Relaxed surfaces of UCoGa5 (P4/mmm)

Miller indices refer to the conventional cell with roughly a = 4.2 Å, c = 6.7 Å. A slab's termination, or an adsorbate's site, needn't be the most stable one. Unless it was free, the lattice is the bulk crystal's, which may come from another functional.

A (001) slab (4 Co, 20 Ga and 4 U atoms), relaxed in r2SCAN with the first 10 atoms held:
28
Lattice="5.9545 0 0 0 5.9545 0 0 0 26.8587" pbc="T T F"
Co 0 0 11.096
Co 2.977 2.977 11.096
Ga 1.489 1.489 12.377
Ga 4.466 1.489 12.377
Ga 1.489 4.466 12.377
Ga 4.466 4.466 12.377
U 0 0 14.482
Ga 2.977 0 14.482
Ga 0 2.977 14.482
U 2.977 2.977 14.482
U 0 0 7.724
U 2.977 2.977 7.724
Ga 2.977 0 7.928
Ga 0 2.977 7.928
Ga 1.489 1.489 9.822
Ga 4.466 1.489 9.822
Ga 1.489 4.466 9.822
Ga 4.466 4.466 9.822
Ga 1.489 1.489 16.577
Ga 4.466 1.489 16.577
Ga 1.489 4.466 16.577
Ga 4.466 4.466 16.577
Co 0 0 17.927
Co 2.977 2.977 17.927
Ga 1.489 1.489 19.128
Ga 4.466 1.489 19.128
Ga 1.489 4.466 19.128
Ga 4.466 4.466 19.128

A (112) slab (6 Co, 30 Ga and 6 U atoms), relaxed in r2SCAN:
42
Lattice="5.9545 0 0 0 9.0172 0 0 0 27.1425" pbc="T T F"
Ga 1.354 2.268 7.693
Ga 4.601 2.268 7.693
U 0 5.072 7.966
Ga 2.977 5.382 7.992
Ga 1.452 7.691 8.109
Ga 4.502 7.691 8.109
Co 2.977 0.597 8.157
Ga 1.475 0.486 9.988
Ga 4.48 0.486 9.988
U 2.977 3.124 10.135
Ga 0 3.145 10.238
Co 0 7.602 10.29
Ga 1.522 5.714 10.438
Ga 4.432 5.714 10.438
Ga 1.484 7.58 12.201
Ga 4.47 7.58 12.201
Ga 2.977 1.182 12.433
U 0 1.14 12.472
Co 2.977 5.654 12.473
Ga 1.492 3.724 12.692
Ga 4.462 3.724 12.692
Ga 1.485 5.631 14.448
Ga 4.469 5.631 14.448
Co 0 3.701 14.667
Ga 0 8.173 14.707
U 2.977 8.216 14.668
Ga 1.493 1.776 14.939
Ga 4.462 1.776 14.939
Ga 1.455 3.642 16.701
Ga 4.5 3.642 16.701
Co 2.977 1.754 16.849
Ga 2.977 6.211 16.902
U 0 6.231 17.004
Ga 1.503 8.869 17.152
Ga 4.452 8.869 17.152
Ga 1.525 1.664 19.031
Ga 4.43 1.664 19.031
Co 0 8.758 18.983
Ga 0 3.973 19.148
U 2.977 4.283 19.174
Ga 1.623 7.087 19.447
Ga 4.331 7.087 19.447

A (100) slab (6 Co, 30 Ga and 6 U atoms), relaxed in r2SCAN with the first 14 atoms held:
42
Lattice="6.7715 0 0 0 8.421 0 0 0 25.9463" pbc="T T F"
U 0 0 11.921
Co 3.386 0 11.921
Ga 2.104 2.105 11.921
Ga 4.667 2.105 11.921
U 0 4.211 11.921
Co 3.386 4.211 11.921
Ga 2.104 6.316 11.921
Ga 4.667 6.316 11.921
Ga 2.104 0 14.026
Ga 4.667 0 14.026
Ga 0 2.105 14.026
Ga 2.104 4.211 14.026
Ga 4.667 4.211 14.026
Ga 0 6.316 14.026
U 0 0 7.662
Ga 2.127 2.105 7.651
Ga 4.644 2.105 7.651
U 0 4.211 7.662
Ga 2.127 6.316 7.651
Ga 4.644 6.316 7.651
Co 3.386 0 7.843
Co 3.386 4.211 7.843
Ga 2.087 0 9.82
Ga 4.685 0 9.82
Ga 0 2.105 9.777
Ga 2.087 4.211 9.82
Ga 4.685 4.211 9.82
Ga 0 6.316 9.777
Co 3.386 0 16.078
Ga 2.104 2.105 16.144
Ga 4.668 2.105 16.144
Co 3.386 4.211 16.078
Ga 2.104 6.316 16.144
Ga 4.668 6.316 16.144
U 0 0 16.155
U 0 4.211 16.155
Ga 2.113 0 18.238
Ga 4.658 0 18.238
Ga 0 2.105 18.233
Ga 2.113 4.211 18.238
Ga 4.658 4.211 18.238
Ga 0 6.316 18.233
